Relaxed surfaces of Rb4SnO3 (Pbca)

Miller indices refer to the conventional cell with roughly a = 6.9 Å, b = 11.9 Å, c = 20.1 Å. A slab's termination, or an adsorbate's site, needn't be the most stable one. Unless it was free, the lattice is the bulk crystal's, which may come from another functional.

A (010) slab (24 O, 32 Rb and 8 Sn atoms), relaxed in r2SCAN+rVV10:
64
Lattice="6.6637 0 0 0 19.7966 0 0 0 26.0517" pbc="T T F"
Rb 1.217 1.104 7.86
Rb 4.549 8.795 7.86
Rb 5.821 12.925 8.018
Rb 2.489 16.77 8.018
O 3.664 11.166 8.667
O 0.332 18.529 8.667
Rb 3.795 4.082 8.799
Rb 0.463 5.817 8.799
O 6.397 3.093 9.061
O 3.065 6.805 9.061
Rb 4.911 0.625 9.412
Rb 1.579 9.273 9.412
Sn 2.62 12.777 9.358
Sn 5.952 16.918 9.358
O 0.85 11.908 9.933
O 4.182 17.787 9.933
O 2.453 1.964 10.162
O 5.785 7.934 10.162
Sn 0.756 2.904 10.832
Sn 4.088 6.994 10.832
Rb 5.117 10.644 10.895
Rb 1.785 19.051 10.895
O 3.534 12.983 11.216
O 0.202 16.712 11.216
Rb 6.401 13.971 11.439
Rb 3.069 15.724 11.439
O 6.417 1.367 11.747
O 3.085 8.531 11.747
Rb 4.172 3.098 12.107
Rb 0.841 6.8 12.107
Rb 1.85 11.021 12.317
Rb 5.182 18.674 12.317
Rb 1.85 1.122 13.734
Rb 5.182 8.776 13.734
Rb 4.172 12.996 13.944
Rb 0.841 16.699 13.944
O 6.417 11.265 14.305
O 3.085 18.43 14.305
Rb 6.401 4.072 14.613
Rb 3.069 5.826 14.613
O 3.534 3.085 14.835
O 0.202 6.814 14.835
Rb 5.117 0.745 15.157
Rb 1.785 9.153 15.157
Sn 0.756 12.803 15.22
Sn 4.088 16.892 15.22
O 2.453 11.862 15.89
O 5.785 17.833 15.89
O 0.85 2.01 16.119
O 4.182 7.888 16.119
Rb 4.911 10.524 16.639
Rb 1.579 19.171 16.639
Sn 2.62 2.878 16.694
Sn 5.952 7.02 16.694
O 6.397 12.991 16.991
O 3.065 16.704 16.991
Rb 3.795 13.98 17.252
Rb 0.463 15.715 17.252
O 3.664 1.268 17.385
O 0.332 8.631 17.385
Rb 5.821 3.027 18.034
Rb 2.489 6.872 18.034
Rb 1.217 11.002 18.192
Rb 4.549 18.693 18.192

A (001) slab (24 O, 32 Rb and 8 Sn atoms), relaxed in r2SCAN+rVV10:
64
Lattice="6.6637 0 0 0 11.544 0 0 0 33.8755" pbc="T T F"
Rb 3.503 4.239 8.183
Rb 6.492 10.011 8.183
Rb 5.991 1.996 8.644
Rb 4.005 7.768 8.644
Sn 2.718 0.674 8.981
Sn 0.614 6.446 8.981
O 6.288 4.668 9.058
O 3.708 10.44 9.058
O 0.981 0.205 9.993
O 2.35 5.977 9.993
O 3.7 1.786 10.437
O 6.296 7.558 10.437
Rb 1.392 3.5 10.922
Rb 1.94 9.272 10.922
Rb 4.839 5.197 11.263
Rb 5.157 10.969 11.263
Rb 1.6 0.642 12.725
Rb 1.732 6.414 12.725
Rb 4.79 2.267 13.04
Rb 5.205 8.039 13.04
O 0.276 4.116 13.401
O 3.056 9.888 13.401
O 4.214 5.589 13.958
O 5.781 11.361 13.958
Sn 5.929 5.041 14.933
Sn 4.066 10.813 14.933
O 3.091 1.074 15.058
O 0.241 6.846 15.058
Rb 2.506 3.794 15.151
Rb 0.826 9.566 15.151
Rb 0.213 1.377 16.015
Rb 3.119 7.149 16.015
Rb 3.545 1.377 17.86
Rb 6.45 7.149 17.86
Rb 5.837 3.794 18.725
Rb 4.158 9.566 18.725
O 6.423 1.074 18.818
O 3.573 6.846 18.818
Sn 2.597 5.041 18.942
Sn 0.734 10.813 18.942
O 0.883 5.589 19.917
O 2.449 11.361 19.917
O 3.608 4.116 20.475
O 6.388 9.888 20.475
Rb 1.458 2.267 20.835
Rb 1.874 8.039 20.835
Rb 4.931 0.642 21.151
Rb 5.064 6.414 21.151
Rb 1.507 5.197 22.613
Rb 1.825 10.969 22.613
Rb 4.724 3.5 22.954
Rb 5.272 9.272 22.954
O 0.368 1.786 23.439
O 2.964 7.558 23.439
O 4.313 0.205 23.883
O 5.682 5.977 23.883
O 2.956 4.668 24.818
O 0.376 10.44 24.818
Sn 6.05 0.674 24.895
Sn 3.945 6.446 24.895
Rb 2.659 1.996 25.232
Rb 0.673 7.768 25.232
Rb 0.171 4.239 25.692
Rb 3.161 10.011 25.692

A (011) slab (48 O, 64 Rb and 16 Sn atoms), relaxed in r2SCAN+rVV10 with the first 82 atoms held:
128
Lattice="6.6637 0 0 0 22.9166 0 0 0 37.5592" pbc="T T F"
Rb 0.205 13.136 12.222
O 5.768 15.729 12.514
Rb 1.853 19.322 12.641
Rb 4.155 21.873 12.936
Rb 3.537 11.563 13.139
Sn 4.05 15.158 13.471
O 3.027 16.94 13.458
O 3.094 3.648 13.723
Rb 4.811 5.973 13.743
Rb 1.479 8.565 13.843
O 6.426 10.89 13.863
O 6.359 20.515 14.129
Sn 0.718 22.296 14.115
Rb 0.205 2.975 14.447
Rb 0.823 15.582 14.651
Rb 5.185 18.133 14.946
O 2.436 21.726 15.073
Rb 4.905 9.036 15.318
Rb 3.537 1.402 15.365
O 0.305 6.681 15.514
O 2.436 10.54 15.54
Sn 0.718 11.654 15.515
O 6.426 0.44 15.594
Rb 2.509 4.974 16.109
Rb 1.758 19.184 16.082
Rb 4.155 12.472 16.464
Rb 4.905 21.179 16.491
O 4.227 6.906 17.033
O 0.237 17.005 16.979
Sn 5.945 5.792 17.058
O 6.359 10.765 17.059
Rb 3.127 16.044 17.208
Rb 1.758 8.409 17.255
O 4.227 18.636 17.5
Rb 1.479 22.23 17.627
Rb 5.841 1.864 17.922
Rb 6.458 14.47 18.126
O 0.305 19.847 18.444
Sn 5.945 18.066 18.458
O 0.237 6.556 18.71
Rb 5.185 8.88 18.729
Rb 1.853 11.473 18.83
O 3.569 13.797 18.85
O 3.637 0.506 19.115
Sn 2.613 2.287 19.102
Rb 3.127 5.883 19.434
Rb 2.509 18.489 19.637
Rb 4.811 21.04 19.932
O 0.895 1.717 20.059
Rb 5.09 11.944 20.304
Rb 6.458 4.31 20.351
O 3.027 9.588 20.501
O 0.895 13.448 20.526
Sn 2.613 14.562 20.501
O 3.569 3.348 20.58
Rb 0.823 7.881 21.095
Rb 1.574 22.091 21.069
Rb 5.09 1.17 21.477
Rb 5.841 15.379 21.45
Sn 4.05 8.699 22.044
O 5.768 9.813 22.019
O 3.637 13.673 22.045
O 3.094 19.913 21.965
Rb 1.574 11.317 22.241
Rb 0.205 18.951 22.194
O 5.768 21.544 22.487
Rb 1.853 2.221 22.613
Rb 4.155 4.771 22.909
Rb 3.537 17.378 23.112
Sn 4.05 20.974 23.444
O 3.027 22.755 23.43
O 3.094 9.464 23.696
Rb 4.811 11.788 23.716
Rb 1.479 14.38 23.816
O 6.426 16.705 23.836
O 6.359 3.413 24.101
Sn 0.718 5.195 24.088
Rb 0.205 8.79 24.42
Rb 0.823 21.397 24.623
Rb 5.185 1.031 24.918
O 2.436 4.624 25.045
Rb 3.537 7.217 25.337
Rb 5.854 18.342 7.995
Rb 6.08 8.627 8.12
Rb 2.168 5.614 8.724
O 3.74 7.817 8.92
Sn 2.679 19.318 9.195
O 3.651 17.505 9.419
Rb 4.504 15.083 10.001
O 0.849 18.904 10.076
O 0.885 7.588 10.238
Sn 2.613 8.702 10.346
Rb 6.216 21.292 10.251
Rb 5.138 5.923 10.363
O 3.052 4.016 10.644
O 3.628 20.318 10.701
Rb 0.933 2.182 11.003
Rb 1.568 16.377 11.076
Rb 5.817 9.386 11.536
Rb 5.131 18.265 11.635
Sn 4.088 2.938 12.042
O 3.544 7.94 12.032
O 3.038 14.096 12.045
O 5.843 4.008 12.144
Rb 1.581 5.562 12.305
Rb 4.913 14.791 25.254
O 2.511 16.345 25.415
O 6.37 6.257 25.514
O 0.212 12.413 25.527
Sn 0.756 17.415 25.517
Rb 1.8 2.088 25.924
Rb 2.485 10.967 26.023
Rb 4.9 3.976 26.484
Rb 4.265 18.171 26.557
O 0.296 0.035 26.858
O 6.384 16.338 26.915
Sn 5.945 11.651 27.213
Rb 1.806 14.43 27.196
O 4.216 12.765 27.321
Rb 2.884 21.978 27.308
O 4.181 1.449 27.483
Rb 1.173 5.27 27.558
O 0.319 2.848 28.14
Sn 6.011 1.035 28.365
O 0.408 12.536 28.639
Rb 5.5 14.739 28.835
Rb 2.748 11.727 29.439
Rb 2.522 2.011 29.564
